Relaxed structures: Ta3Nb4

Biaxial strain was applied to Ta3Nb4 in the (001) plane. Positive strain is tensile. The atoms and the rest of the lattice relaxed, so that the only stress is the imposed one.

Ta3Nb4 (I4/mmm), relaxed in MS-B86bl (VASP):
{"group": "I4/mmm", "cell": {"a": 3.292, "c": 23.01}, "sites": [["Nb", "4e", 0, 0, 0.2855], ["Nb", "4e", 0, 0, 0.4286], ["Ta", "2a", 0, 0, 0], ["Ta", "4e", 0, 0, 0.1427]]}

Ta3Nb4 (I4/mmm), relaxed in r2SCAN+SOC (our DFT code):
{"group": "I4/mmm", "cell": {"a": 3.306, "c": 23.1}, "sites": [["Nb", "4e", 0, 0, 0.2853], ["Nb", "4e", 0, 0, 0.4286], ["Ta", "2a", 0, 0, 0], ["Ta", "4e", 0, 0, 0.1428]]}

Ta3Nb4 (I4/mmm), relaxed in HISS+SOC (our DFT code):
{"group": "I4/mmm", "cell": {"a": 3.302, "c": 23.076}, "sites": [["Nb", "4e", 0, 0, 0.2848], ["Nb", "4e", 0, 0, 0.4288], ["Ta", "2a", 0, 0, 0], ["Ta", "4e", 0, 0, 0.1429]]}

Ta3Nb4 (I4/mmm), relaxed in WC (SIESTA):
{"group": "I4/mmm", "cell": {"a": 3.285, "c": 22.986}, "sites": [["Nb", "4e", 0, 0, 0.2854], ["Nb", "4e", 0, 0, 0.4286], ["Ta", "2a", 0, 0, 0], ["Ta", "4e", 0, 0, 0.1428]]}

Ta3Nb4 (I4/mmm), -0.8% biaxial strain in the (001) plane, relaxed in r2SCAN (our DFT code):
{"group": "I4/mmm", "cell": {"a": 3.281, "c": 23.324}, "sites": [["Nb", "4e", 0, 0, 0.2853], ["Nb", "4e", 0, 0, 0.4286], ["Ta", "2a", 0, 0, 0], ["Ta", "4e", 0, 0, 0.1428]]}

Ta3Nb4 (I4/mmm), -0.8% biaxial strain in the (001) plane, relaxed in PBEsol (our DFT code):
{"group": "I4/mmm", "cell": {"a": 3.251, "c": 23.158}, "sites": [["Nb", "4e", 0, 0, 0.2853], ["Nb", "4e", 0, 0, 0.4286], ["Ta", "2a", 0, 0, 0], ["Ta", "4e", 0, 0, 0.1429]]}

Ta3Nb4 (I4/mmm), -0.8% biaxial strain in the (001) plane, relaxed in MS-B86bl (VASP):
{"group": "I4/mmm", "cell": {"a": 3.266, "c": 23.243}, "sites": [["Nb", "4e", 0, 0, 0.2855], ["Nb", "4e", 0, 0, 0.4286], ["Ta", "2a", 0, 0, 0], ["Ta", "4e", 0, 0, 0.1428]]}

Ta3Nb4 (I4/mmm), -0.8% biaxial strain in the (001) plane, relaxed in r2SCAN+SOC (our DFT code):
{"group": "I4/mmm", "cell": {"a": 3.28, "c": 23.327}, "sites": [["Nb", "4e", 0, 0, 0.2853], ["Nb", "4e", 0, 0, 0.4286], ["Ta", "2a", 0, 0, 0], ["Ta", "4e", 0, 0, 0.1429]]}

Ta3Nb4 (I4/mmm), -0.8% biaxial strain in the (001) plane, relaxed in HISS+SOC (our DFT code):
{"group": "I4/mmm", "cell": {"a": 3.275, "c": 23.293}, "sites": [["Nb", "4e", 0, 0, 0.2848], ["Nb", "4e", 0, 0, 0.4289], ["Ta", "2a", 0, 0, 0], ["Ta", "4e", 0, 0, 0.1429]]}

Ta3Nb4 (I4/mmm), -1.6% biaxial strain in the (001) plane, relaxed in r2SCAN (our DFT code):
{"group": "I4/mmm", "cell": {"a": 3.254, "c": 23.548}, "sites": [["Nb", "4e", 0, 0, 0.2853], ["Nb", "4e", 0, 0, 0.4286], ["Ta", "2a", 0, 0, 0], ["Ta", "4e", 0, 0, 0.1429]]}

Ta3Nb4 (I4/mmm), -1.6% biaxial strain in the (001) plane, relaxed in PBEsol (our DFT code):
{"group": "I4/mmm", "cell": {"a": 3.225, "c": 23.356}, "sites": [["Nb", "4e", 0, 0, 0.2853], ["Nb", "4e", 0, 0, 0.4286], ["Ta", "2a", 0, 0, 0], ["Ta", "4e", 0, 0, 0.1429]]}

Ta3Nb4 (I4/mmm), -1.6% biaxial strain in the (001) plane, relaxed in MS-B86bl (VASP):
{"group": "I4/mmm", "cell": {"a": 3.239, "c": 23.445}, "sites": [["Nb", "4e", 0, 0, 0.2855], ["Nb", "4e", 0, 0, 0.4286], ["Ta", "2a", 0, 0, 0], ["Ta", "4e", 0, 0, 0.1428]]}

Ta3Nb4 (I4/mmm), -1.6% biaxial strain in the (001) plane, relaxed in r2SCAN+SOC (our DFT code):
{"group": "I4/mmm", "cell": {"a": 3.253, "c": 23.55}, "sites": [["Nb", "4e", 0, 0, 0.2853], ["Nb", "4e", 0, 0, 0.4285], ["Ta", "2a", 0, 0, 0], ["Ta", "4e", 0, 0, 0.143]]}

Ta3Nb4 (I4/mmm), -1.6% biaxial strain in the (001) plane, relaxed in HISS+SOC (our DFT code):
{"group": "I4/mmm", "cell": {"a": 3.249, "c": 23.532}, "sites": [["Nb", "4e", 0, 0, 0.2849], ["Nb", "4e", 0, 0, 0.4288], ["Ta", "2a", 0, 0, 0], ["Ta", "4e", 0, 0, 0.143]]}

Ta3Nb4 (I4/mmm), -2.4% biaxial strain in the (001) plane, relaxed in r2SCAN (our DFT code):
{"group": "I4/mmm", "cell": {"a": 3.228, "c": 23.748}, "sites": [["Nb", "4e", 0, 0, 0.2853], ["Nb", "4e", 0, 0, 0.4285], ["Ta", "2a", 0, 0, 0], ["Ta", "4e", 0, 0, 0.143]]}

Ta3Nb4 (I4/mmm), -2.4% biaxial strain in the (001) plane, relaxed in PBEsol (our DFT code):
{"group": "I4/mmm", "cell": {"a": 3.199, "c": 23.547}, "sites": [["Nb", "4e", 0, 0, 0.2854], ["Nb", "4e", 0, 0, 0.4285], ["Ta", "2a", 0, 0, 0], ["Ta", "4e", 0, 0, 0.143]]}

Ta3Nb4 (I4/mmm), -2.4% biaxial strain in the (001) plane, relaxed in MS-B86bl (VASP):
{"group": "I4/mmm", "cell": {"a": 3.213, "c": 23.635}, "sites": [["Nb", "4e", 0, 0, 0.2855], ["Nb", "4e", 0, 0, 0.4286], ["Ta", "2a", 0, 0, 0], ["Ta", "4e", 0, 0, 0.1429]]}

Ta3Nb4 (I4/mmm), -2.4% biaxial strain in the (001) plane, relaxed in r2SCAN+SOC (our DFT code):
{"group": "I4/mmm", "cell": {"a": 3.227, "c": 23.75}, "sites": [["Nb", "4e", 0, 0, 0.2853], ["Nb", "4e", 0, 0, 0.4285], ["Ta", "2a", 0, 0, 0], ["Ta", "4e", 0, 0, 0.1431]]}

Ta3Nb4 (I4/mmm), -2.4% biaxial strain in the (001) plane, relaxed in HISS+SOC (our DFT code):
{"group": "I4/mmm", "cell": {"a": 3.222, "c": 23.764}, "sites": [["Nb", "4e", 0, 0, 0.285], ["Nb", "4e", 0, 0, 0.4288], ["Ta", "2a", 0, 0, 0], ["Ta", "4e", 0, 0, 0.1431]]}

Ta3Nb4 (I4/mmm), -2.4% biaxial strain in the (001) plane, relaxed in HSE06 (our DFT code):
{"group": "I4/mmm", "cell": {"a": 3.219, "c": 23.73}, "sites": [["Nb", "4e", 0, 0, 0.285], ["Nb", "4e", 0, 0, 0.4288], ["Ta", "2a", 0, 0, 0], ["Ta", "4e", 0, 0, 0.1432]]}

Ta3Nb4 (I4/mmm), -2.4% biaxial strain in the (001) plane, relaxed in WC (SIESTA):
{"group": "I4/mmm", "cell": {"a": 3.206, "c": 23.611}, "sites": [["Nb", "4e", 0, 0, 0.2855], ["Nb", "4e", 0, 0, 0.4286], ["Ta", "2a", 0, 0, 0], ["Ta", "4e", 0, 0, 0.143]]}

Ta3Nb4 (I4/mmm), -2.4% biaxial strain in the (001) plane, other dimensions held, relaxed in r2SCAN (our DFT code):
{"group": "I4/mmm", "cell": {"a": 3.228, "c": 23.096}, "sites": [["Nb", "4e", 0, 0, 0.2853], ["Nb", "4e", 0, 0, 0.4286], ["Ta", "2a", 0, 0, 0], ["Ta", "4e", 0, 0, 0.1429]]}

Ta3Nb4 (I4/mmm), -2.4% biaxial strain in the (001) plane, other dimensions held, relaxed in PBEsol (our DFT code):
{"group": "I4/mmm", "cell": {"a": 3.199, "c": 22.929}, "sites": [["Nb", "4e", 0, 0, 0.2853], ["Nb", "4e", 0, 0, 0.4286], ["Ta", "2a", 0, 0, 0], ["Ta", "4e", 0, 0, 0.1429]]}

Ta3Nb4 (I4/mmm), -2.4% biaxial strain in the (001) plane, other dimensions held, relaxed in MS-B86bl (VASP):
{"group": "I4/mmm", "cell": {"a": 3.213, "c": 23.01}, "sites": [["Nb", "4e", 0, 0, 0.2854], ["Nb", "4e", 0, 0, 0.4286], ["Ta", "2a", 0, 0, 0], ["Ta", "4e", 0, 0, 0.1428]]}

Ta3Nb4 (I4/mmm), -2.4% biaxial strain in the (001) plane, other dimensions held, relaxed in r2SCAN+SOC (our DFT code):
{"group": "I4/mmm", "cell": {"a": 3.227, "c": 23.1}, "sites": [["Nb", "4e", 0, 0, 0.2852], ["Nb", "4e", 0, 0, 0.4286], ["Ta", "2a", 0, 0, 0], ["Ta", "4e", 0, 0, 0.1429]]}

Ta3Nb4 (I4/mmm), -2.4% biaxial strain in the (001) plane, other dimensions held, relaxed in HISS+SOC (our DFT code):
{"group": "I4/mmm", "cell": {"a": 3.222, "c": 23.076}, "sites": [["Nb", "4e", 0, 0, 0.2849], ["Nb", "4e", 0, 0, 0.4288], ["Ta", "2a", 0, 0, 0], ["Ta", "4e", 0, 0, 0.143]]}
